Relaxed surfaces of Ca3Y3Al2 (Im-3m)

Miller indices refer to the conventional cell with roughly a = 9.9 Å. A slab's termination, or an adsorbate's site, needn't be the most stable one. Unless it was free, the lattice is the bulk crystal's, which may come from another functional.

A (110) slab (8 Al, 12 Ca and 12 Y atoms), relaxed in r2SCAN with the first 12 atoms held:
32
Lattice="8.4611 0 0 -2.8204 7.9772 0 0 0 29.1169" pbc="T T F"
Ca 4.231 0 12.831
Al 1.41 1.994 12.831
Ca -1.41 3.989 12.831
Al 4.231 5.983 12.831
Y 7.067 0.986 14.578
Ca 4.231 2.991 14.558
Ca 1.41 4.986 14.558
Y -1.426 6.991 14.578
Al 4.231 0 16.286
Y 1.394 1.972 16.286
Al -1.41 3.989 16.286
Y 4.246 6.005 16.286
Ca 0 0 7.249
Y 5.187 2.315 7.965
Y 0.454 5.662 7.965
Y 1.71 2.418 9.275
Y 3.931 5.559 9.275
Al 4.23 0 9.605
Al -1.41 3.989 9.605
Ca 7.085 0.973 10.865
Ca -1.444 7.004 10.866
Y 4.227 2.994 11.215
Y 1.414 4.983 11.214
Y 7.062 0.989 18.082
Ca 4.217 3.001 18.13
Ca 1.423 4.977 18.13
Y -1.422 6.989 18.083
Al 1.334 1.888 19.295
Al 4.305 6.09 19.295
Ca 4.231 0 20.118
Ca -1.411 3.988 20.118
Ca -0.001 0 21.244

A (110) slab (8 Al, 12 Ca and 12 Y atoms), relaxed in r2SCAN with the first 16 atoms held:
32
Lattice="8.4611 0 0 -2.8204 7.9772 0 0 0 27.3898" pbc="T T F"
Al 4.231 0 11.104
Y 1.426 2.017 11.104
Al -1.41 3.989 11.104
Y 4.215 5.961 11.104
Ca 7.051 0.997 12.831
Y 4.215 3.003 12.812
Y 1.426 4.975 12.812
Ca -1.41 6.98 12.831
Ca 4.231 0 14.558
Al 1.41 1.994 14.558
Ca -1.41 3.989 14.558
Al 4.231 5.983 14.558
Y 7.067 0.986 16.305
Ca 4.231 2.991 16.286
Ca 1.41 4.986 16.286
Y -1.426 6.991 16.305
Ca 4.231 0 7.319
Ca -1.41 3.989 7.319
Al 1.538 2.175 8.123
Al 4.103 5.802 8.123
Ca 7.06 0.991 9.24
Ca -1.42 6.987 9.24
Y 4.242 2.983 9.399
Y 1.398 4.994 9.399
Y 1.404 1.986 17.863
Y 4.237 5.991 17.863
Al 4.231 0 18.093
Al -1.41 3.989 18.093
Y 7.039 1.006 19.599
Y -1.398 6.971 19.599
Ca 4.289 2.95 19.868
Ca 1.352 5.027 19.868

A (100) slab (12 Al, 18 Ca and 18 Y atoms), relaxed in r2SCAN with the first 16 atoms held:
48
Lattice="9.77 0 0 0 9.77 0 0 0 27.5399" pbc="T T F"
Y 4.885 4.885 12.535
Y 0 0 12.59
Ca 4.885 0 12.562
Al 2.443 2.443 12.562
Al 7.328 2.443 12.562
Ca 0 4.885 12.562
Al 2.443 7.328 12.562
Al 7.328 7.328 12.562
Y 2.415 0 15.005
Y 7.355 0 15.005
Y 0 2.415 15.005
Ca 4.885 2.443 15.005
Ca 2.443 4.885 15.005
Ca 7.328 4.885 15.005
Ca 4.885 7.328 15.005
Y 0 7.355 15.005
Ca 4.885 0 7.327
Ca 0 4.885 7.327
Y 0 0 7.49
Y 4.885 4.885 7.537
Al 2.502 2.502 8.009
Al 7.268 2.502 8.009
Al 2.502 7.268 8.009
Al 7.268 7.268 8.009
Y 4.885 2.477 10.036
Y 2.477 4.885 10.036
Y 7.293 4.885 10.036
Y 4.885 7.293 10.036
Ca 2.449 0 10.071
Ca 7.321 0 10.071
Ca 0 2.449 10.071
Ca 0 7.321 10.071
Y 4.885 4.885 17.329
Ca 4.885 0 17.425
Ca 0 4.885 17.425
Y 0 0 17.528
Al 2.448 2.448 17.49
Al 7.323 2.448 17.49
Al 2.448 7.323 17.49
Al 7.323 7.323 17.49
Y 4.885 2.53 19.564
Y 2.53 4.885 19.564
Y 7.24 4.885 19.564
Y 4.885 7.24 19.564
Ca 2.533 0 20.124
Ca 7.237 0 20.124
Ca 0 2.533 20.124
Ca 0 7.237 20.124

A (310) slab (16 Al, 24 Ca and 24 Y atoms), relaxed in r2SCAN with the first 20 atoms held:
64
Lattice="9.77 0 0 -4.885 15.4477 0 0 0 27.6582" pbc="T T F"
Al 2.443 6.179 12.284
Al 7.328 6.179 12.284
Ca -2.443 13.903 12.284
Ca 2.443 13.903 12.284
Y 0 8.505 13.031
Ca 0 0.772 13.057
Y 4.885 0.798 13.065
Ca 4.885 8.496 13.057
Y 2.47 3.09 13.829
Y 7.3 3.09 13.829
Al -2.443 10.813 13.829
Al 2.443 10.813 13.829
Ca 0 5.407 14.601
Y 4.885 5.381 14.593
Ca 0 13.131 14.601
Y 4.885 13.122 14.627
Al 2.443 0 15.374
Al 7.328 0 15.374
Ca -2.443 7.724 15.374
Ca 2.443 7.724 15.374
Al -2.217 8.043 8.127
Ca 5.128 10.501 8.163
Y -2.495 15.197 8.293
Ca 5.068 2.148 8.443
Y -0.13 10.321 8.448
Ca 2.247 4.463 8.923
Ca 7.487 4.834 8.915
Y -0.16 1.789 9.154
Al 2.406 11.919 9.528
Al -2.351 12.349 9.482
Ca 0.489 14.397 9.601
Ca 4.867 6.987 9.717
Y 4.657 13.985 9.65
Y -0.072 7.108 10.021
Al 2.531 1.644 10.813
Y -2.472 9.286 10.772
Y 2.443 9.258 10.884
Al 7.198 1.629 10.956
Y 4.907 3.906 11.448
Ca -0.021 4.033 11.56
Y 0.007 11.536 11.601
Ca 4.888 11.474 11.682
Ca -0.043 10.137 16
Ca -0.028 2.167 16.11
Y 4.95 10.085 16.06
Y 4.882 2.308 16.234
Al 2.53 4.542 16.747
Al 7.212 4.593 16.913
Y -2.441 12.368 16.854
Y 2.428 12.351 16.865
Y 4.707 14.542 17.617
Ca 0.157 14.662 17.88
Ca 4.448 7.161 17.997
Y 0.319 7.544 17.984
Al 2.542 9.593 18.035
Al -2.45 9.398 18.217
Ca 2.282 1.345 18.584
Y 0.111 4.333 18.58
Ca 7.503 1.551 18.925
Y 4.827 11.339 19.204
Ca 4.713 4.018 19.271
Y 7.392 6.505 19.409
Ca 0.159 11.163 19.473
Al 2.691 13.585 19.561

A (411) slab (20 Al, 30 Ca and 30 Y atoms), relaxed in r2SCAN with the first 28 atoms held:
80
Lattice="13.8169 0 0 -6.9084 14.655 0 0 0 26.8141" pbc="T T F"
Ca 5.181 8.142 11.68
Ca 8.636 8.142 11.68
Y -1.708 8.16 11.686
Y 1.708 8.16 11.686
Y 6.908 2.452 12.23
Y 0 2.433 12.281
Al 3.454 2.443 12.256
Al 10.363 2.443 12.256
Ca -5.181 11.398 12.831
Y -1.708 11.38 12.825
Y 1.708 11.38 12.825
Ca 5.181 11.398 12.831
Al 0 5.699 13.407
Ca 3.454 5.699 13.407
Al 6.908 5.699 13.407
Ca 10.363 5.699 13.407
Y 1.708 0.018 13.989
Ca 5.181 0 13.983
Ca 8.636 0 13.983
Y 12.109 0.018 13.989
Y 0 8.965 14.533
Y 6.908 8.947 14.584
Al -3.454 8.956 14.558
Al 3.454 8.956 14.558
Y 1.708 3.238 15.128
Y 12.109 3.238 15.128
Ca 5.181 3.257 15.134
Ca 8.636 3.257 15.134
Y 6.915 4.244 7.736
Al 3.937 4.048 8.034
Ca -1.864 12.947 8.14
Ca 1.798 13.029 8.14
Ca 3.537 7.571 8.511
Ca -3.531 7.87 8.549
Y 5.251 12.609 8.937
Ca 1.892 1.633 9.036
Y -5.305 12.678 8.969
Al 6.931 6.96 9.082
Ca 12.165 1.442 9.179
Al -0.028 7.46 9.305
Y 5.285 1.73 9.391
Y 6.909 9.925 9.515
Y 8.69 1.656 9.618
Y 0.015 10.501 9.855
Al 3.349 10.572 10.105
Al -3.359 10.655 10.142
Ca -1.81 4.876 10.29
Ca 1.691 4.898 10.296
Y 5.144 4.883 10.588
Y 8.537 4.936 10.644
Al 0.025 13.887 11.072
Ca 3.347 13.915 11.185
Ca -3.312 13.972 11.166
Al 6.904 13.965 11.263
Ca -3.562 12.139 15.629
Al -0.004 12.088 15.551
Ca 3.596 12.081 15.648
Al 6.933 12.166 15.742
Y 5.144 6.516 16.226
Y 8.537 6.462 16.17
Ca -1.81 6.522 16.524
Ca 1.691 6.5 16.518
Al 10.458 0.743 16.672
Al 3.349 0.827 16.709
Y 0.015 0.898 16.959
Y 8.69 9.743 17.196
Y 6.909 1.474 17.299
Y 5.285 9.668 17.423
Al -0.028 3.939 17.51
Ca -1.652 9.957 17.636
Al 6.931 4.438 17.732
Ca 1.892 9.766 17.778
Y 1.603 13.375 17.846
Y -1.657 13.445 17.877
Ca 10.286 3.529 18.265
Ca 3.537 3.827 18.303
Ca -5.11 13.024 18.674
Ca 5.045 13.106 18.674
Al 3.937 7.35 18.78
Y 6.915 7.154 19.078
